Relaxed structures: I41/amd ScVO4(101) on Ibam SiS2(010)

3 cells of ScVO4(101) on 3 of SiS2(010), with [1-1-1] along [100]; the film is strained by +2.7% and −2.9% in the plane and +0.0% along its normal. The learned potential PET-MAD placed the film on the substrate, for up to three pairs of terminations. DFT then relaxed up to 6 Å on each side of the interface, with the rest of the substrate held and the rest of the film rigid, and the same atoms of each slab alone.

The interface (96 O, 48 S, 24 Sc, 24 Si and 24 V atoms), relaxed in r2SCAN+rVV10:
216
Lattice="0 5.5796 0 -16.5736 0 0 0 0 50.4" pbc="T T F"
S -13.813 1.646 7.244
S -8.289 1.646 7.244
S -2.764 1.646 7.244
S -11.052 3.941 7.248
S -5.527 3.941 7.248
S -0.003 3.941 7.248
Si -15.195 2.792 8.398
Si -12.433 2.793 8.398
Si -9.671 2.792 8.398
Si -6.908 2.793 8.398
Si -4.146 2.792 8.398
Si -1.384 2.793 8.398
S -11.052 1.631 9.534
S -5.527 1.631 9.534
S -0.002 1.631 9.534
S -13.814 3.947 9.539
S -8.29 3.947 9.539
S -2.765 3.947 9.539
S -13.811 1.167 12.108
S -8.287 1.167 12.108
S -2.762 1.167 12.108
S -11.049 4.412 12.108
S -5.524 4.412 12.108
S 0 4.412 12.108
Si -15.193 0 13.236
Si -12.43 0 13.236
Si -9.668 0 13.236
Si -6.906 0 13.236
Si -4.143 0 13.236
Si -1.381 0 13.236
S -11.049 1.167 14.364
S -5.524 1.167 14.364
S 0 1.167 14.364
S -13.811 4.412 14.364
S -8.287 4.412 14.364
S -2.762 4.412 14.364
S -13.811 1.623 16.855
S -8.287 1.623 16.855
S -2.762 1.623 16.855
S -11.049 3.957 16.855
S -5.524 3.957 16.855
S 0 3.957 16.855
Si -15.193 2.79 17.983
Si -12.43 2.79 17.983
Si -9.668 2.79 17.983
Si -6.906 2.79 17.983
Si -4.143 2.79 17.983
Si -1.381 2.79 17.983
S -11.049 1.623 19.111
S -5.524 1.623 19.111
S 0 1.623 19.111
S -13.811 3.957 19.111
S -8.287 3.957 19.111
S -2.762 3.957 19.111
S -13.782 0.964 21.489
S -10.964 4.257 21.626
S -8.347 1.154 21.691
S -2.798 1.546 21.83
S -0.284 4.554 21.782
S -5.385 4.644 21.896
Si -12.432 5.391 22.676
Si -15.237 5.576 22.711
Si -9.718 5.531 22.807
Si -6.9 0.164 22.912
Si -4.175 0.421 23.028
Si -1.385 0.395 22.952
S -13.896 4.218 23.712
S -16.329 1.44 23.822
S -11.186 0.981 23.926
S -8.269 4.471 24.002
S -5.699 1.493 24.054
S -2.75 5.116 24.368
O -9.673 1.19 26.473
O -11.925 2.702 26.465
O -4.176 2.997 26.453
O -6.412 4.515 26.514
O -15.297 4.824 26.52
O -0.931 0.79 26.618
Sc -13.775 3.521 26.683
Sc -8.245 5.362 26.72
Sc -2.763 1.592 26.755
O -6.997 1.559 27.009
O -1.511 3.413 26.963
O -12.553 5.316 26.98
O -14.956 1.959 27.142
V -15.976 0.576 27.308
V -10.462 2.45 27.287
O -9.459 3.863 27.296
V -4.947 4.247 27.313
O -3.958 0.101 27.368
V -1.534 3.318 28.606
V -12.603 5.171 28.623
V -7.069 1.436 28.653
O -13.619 3.75 28.717
O -8.095 0.031 28.756
O -2.575 1.921 28.764
O -16.069 0.426 29.023
O -10.633 2.219 28.981
O -5.121 3.982 28.989
O -13.235 0.956 29.397
O -7.717 2.8 29.417
O -16.57 3.229 29.368
O -2.154 4.693 29.378
O -11.08 5.061 29.405
O -5.56 1.293 29.451
Sc -9.26 4.143 29.735
Sc -3.71 0.436 29.756
Sc -14.769 2.292 29.761
Sc -11.325 1.247 30.791
Sc -5.81 3.092 30.817
Sc -0.271 4.979 30.781
O -9.47 0.351 31.16
O -1.78 0.775 31.204
O -3.945 2.209 31.168
O -12.832 2.637 31.201
O -14.993 4.079 31.16
O -7.296 4.499 31.215
O -15.498 1.267 31.403
O -9.977 3.112 31.396
O -4.439 4.964 31.396
O -6.944 1.637 31.921
O -1.42 3.496 31.921
O -12.469 5.356 31.921
V -7.962 0.264 31.979
V -2.437 2.124 31.979
V -13.486 3.983 31.979
V -15.629 1.063 33.086
O -11.122 1.55 33.145
V -10.105 2.923 33.086
O -5.598 3.41 33.145
V -4.58 4.783 33.086
O -0.073 5.27 33.145
O -8.121 0.037 33.652
O -2.596 1.897 33.652
O -13.646 3.757 33.652
O -5.214 0.532 33.917
O -14.137 0.972 33.934
O -16.263 2.392 33.917
O -8.613 2.832 33.934
O -10.739 4.251 33.917
O -3.088 4.692 33.934
Sc -12.246 0.101 34.244
Sc -6.722 1.961 34.244
Sc -1.197 3.821 34.244
Sc -3.34 0.848 35.359
Sc -14.389 2.708 35.359
Sc -8.865 4.567 35.359
O -10.373 0.415 35.689
O -12.497 1.841 35.671
O -4.849 2.275 35.689
O -6.972 3.701 35.671
O -15.898 4.135 35.689
O -1.448 5.561 35.671
O -7.467 0.914 35.953
O -1.942 2.773 35.953
O -12.992 4.633 35.953
O -15.512 1.258 36.461
V -11.005 1.745 36.519
O -9.988 3.118 36.461
V -5.481 3.605 36.519
O -4.463 4.978 36.461
V -16.53 5.465 36.519
V -7.623 0.685 37.626
V -2.099 2.545 37.626
V -13.148 4.404 37.626
O -3.116 1.172 37.685
O -14.165 3.032 37.685
O -8.641 4.892 37.685
O -11.164 1.519 38.192
O -5.64 3.378 38.192
O -0.115 5.238 38.192
O -13.818 0.16 38.402
O -8.293 2.02 38.402
O -2.768 3.88 38.402
O -6.123 0.581 38.451
O -0.599 2.441 38.451
O -11.648 4.3 38.451
Sc -15.31 1.558 38.798
Sc -9.786 3.418 38.798
Sc -4.261 5.278 38.798
Sc -11.858 0.517 39.873
Sc -6.334 2.377 39.873
Sc -0.809 4.237 39.873
O -4.518 1.46 40.187
O -13.409 1.843 40.195
O -15.567 3.32 40.187
O -7.884 3.703 40.195
O -10.043 5.18 40.187
O -2.36 5.563 40.195
O -16.017 0.581 40.633
O -10.492 2.441 40.633
O -4.968 4.301 40.633
O -7.492 0.905 40.856
O -1.968 2.765 40.856
O -13.017 4.625 40.856
V -2.996 1.348 40.961
V -14.045 3.208 40.961
V -8.52 5.068 40.961
V -16.167 0.379 42.338
V -10.643 2.238 42.338
V -5.118 4.098 42.338
O -11.654 0.828 42.353
O -6.129 2.687 42.353
O -0.605 4.547 42.353
O -3.047 1.228 42.599
O -14.096 3.088 42.599
O -8.572 4.948 42.599
Sc -7.332 1.164 42.853
Sc -1.808 3.024 42.853
Sc -12.857 4.884 42.853
O -14.692 0.117 43.128
O -0.365 1.65 43.149
O -9.167 1.977 43.128
O -11.414 3.51 43.149
O -3.643 3.837 43.128
O -5.889 5.37 43.149

The strained slab of I41/amd ScVO4(101) alone (96 O, 24 Sc and 24 V atoms), relaxed in r2SCAN+rVV10:
144
Lattice="0 5.5796 0 -16.5736 0 0 0 0 30.24" pbc="T T F"
O -0.909 0.809 6.812
O -9.715 1.134 6.792
O -11.958 2.669 6.812
O -4.19 2.994 6.792
O -6.434 4.529 6.812
O -15.239 4.854 6.792
Sc -2.734 1.632 7.069
Sc -13.783 3.492 7.069
Sc -8.259 5.352 7.069
O -7.024 1.567 7.33
O -1.499 3.427 7.33
O -12.548 5.287 7.33
O -3.935 0.107 7.564
V -15.998 0.559 7.592
O -14.985 1.967 7.565
V -10.474 2.419 7.592
O -9.46 3.826 7.564
V -4.949 4.278 7.592
V -7.077 1.444 8.968
V -1.552 3.303 8.968
V -12.601 5.163 8.968
O -8.102 0.027 9.076
O -2.578 1.887 9.076
O -13.627 3.746 9.076
O -16.142 0.361 9.3
O -10.618 2.221 9.3
O -5.093 4.081 9.3
O -13.235 0.954 9.729
O -5.547 1.341 9.734
O -7.71 2.814 9.729
O -0.022 3.201 9.734
O -2.186 4.674 9.729
O -11.071 5.061 9.734
Sc -3.741 0.412 10.067
Sc -14.79 2.272 10.067
Sc -9.265 4.132 10.067
Sc -11.319 1.247 11.113
Sc -5.795 3.107 11.113
Sc -0.27 4.967 11.113
O -9.468 0.343 11.485
O -1.77 0.772 11.535
O -3.944 2.203 11.485
O -12.819 2.632 11.535
O -14.993 4.063 11.485
O -7.294 4.492 11.535
O -15.496 1.241 11.719
O -9.972 3.101 11.719
O -4.447 4.961 11.719
O -6.942 1.628 12.245
O -1.418 3.488 12.245
O -12.467 5.348 12.245
V -7.96 0.256 12.303
V -2.435 2.116 12.303
V -13.484 3.975 12.303
V -15.627 1.055 13.409
V -10.103 2.915 13.409
V -4.578 4.775 13.409
O -11.12 1.542 13.468
O -5.596 3.402 13.468
O -0.071 5.262 13.468
O -8.119 0.029 13.976
O -2.594 1.889 13.976
O -13.643 3.748 13.976
O -5.212 0.524 14.24
O -16.261 2.384 14.24
O -10.737 4.243 14.24
O -14.135 0.964 14.258
O -8.61 2.824 14.258
O -3.086 4.684 14.258
Sc -12.244 0.093 14.568
Sc -6.72 1.953 14.568
Sc -1.195 3.813 14.568
Sc -3.338 0.84 15.682
Sc -14.387 2.699 15.682
Sc -8.863 4.559 15.682
O -10.371 0.407 16.012
O -12.495 1.833 15.994
O -4.847 2.267 16.012
O -6.97 3.693 15.994
O -15.896 4.126 16.012
O -1.446 5.553 15.994
O -7.465 0.906 16.276
O -1.94 2.765 16.276
O -12.989 4.625 16.276
O -15.51 1.25 16.784
V -11.003 1.737 16.842
O -9.986 3.11 16.784
V -5.478 3.597 16.842
O -4.461 4.97 16.784
V -16.527 5.457 16.842
V -7.621 0.677 17.949
V -2.097 2.537 17.949
V -13.146 4.396 17.949
O -3.114 1.164 18.008
O -14.163 3.024 18.008
O -8.639 4.883 18.008
O -11.162 1.51 18.515
O -5.638 3.37 18.515
O -0.113 5.23 18.515
O -13.815 0.152 18.725
O -8.291 2.012 18.725
O -2.766 3.872 18.725
O -6.121 0.573 18.774
O -0.596 2.433 18.774
O -11.645 4.292 18.774
Sc -15.308 1.55 19.122
Sc -9.784 3.41 19.122
Sc -4.259 5.27 19.122
Sc -11.856 0.509 20.197
Sc -6.331 2.369 20.197
Sc -0.807 4.229 20.197
O -4.516 1.452 20.51
O -13.407 1.835 20.518
O -15.565 3.312 20.51
O -7.882 3.695 20.518
O -10.041 5.172 20.51
O -2.357 5.555 20.518
O -16.015 0.573 20.956
O -10.49 2.433 20.956
O -4.966 4.293 20.956
O -7.49 0.897 21.179
O -1.966 2.757 21.179
O -13.015 4.616 21.179
V -2.993 1.34 21.284
V -14.043 3.2 21.284
V -8.518 5.06 21.284
V -16.165 0.371 22.661
O -11.651 0.819 22.677
V -10.64 2.23 22.661
O -6.127 2.679 22.677
V -5.116 4.09 22.661
O -0.602 4.539 22.677
O -3.045 1.22 22.922
O -14.094 3.08 22.922
O -8.57 4.94 22.922
Sc -7.33 1.156 23.176
Sc -1.806 3.016 23.176
Sc -12.855 4.876 23.176
O -14.69 0.109 23.452
O -0.363 1.642 23.472
O -9.165 1.969 23.452
O -11.412 3.502 23.472
O -3.64 3.829 23.452
O -5.887 5.361 23.472
